Relaxed crystal structures

K4Sc3Ti2S10 (C2/m), relaxed in PBEsol:
{"group": "C2/m", "cell": {"a": 31.423, "b": 3.654, "c": 11.088, "beta": 137.83}, "sites": [["K", "4i", 0.5803, 0, 0.4864], ["K", "4i", 0.1947, 0, 0.4949], ["Sc", "2a", 0, 0, 0], ["Sc", "4i", 0.6065, 0, 0.0195], ["Ti", "4i", 0.2058, 0, 0.0145], ["S", "4i", 0.9752, 0, 0.1743], ["S", "4i", 0.3704, 0, 0.1566], ["S", "4i", 0.7881, 0, 0.1934], ["S", "4i", 0.5845, 0, 0.2025], ["S", "4i", 0.1934, 0, 0.2101]]}
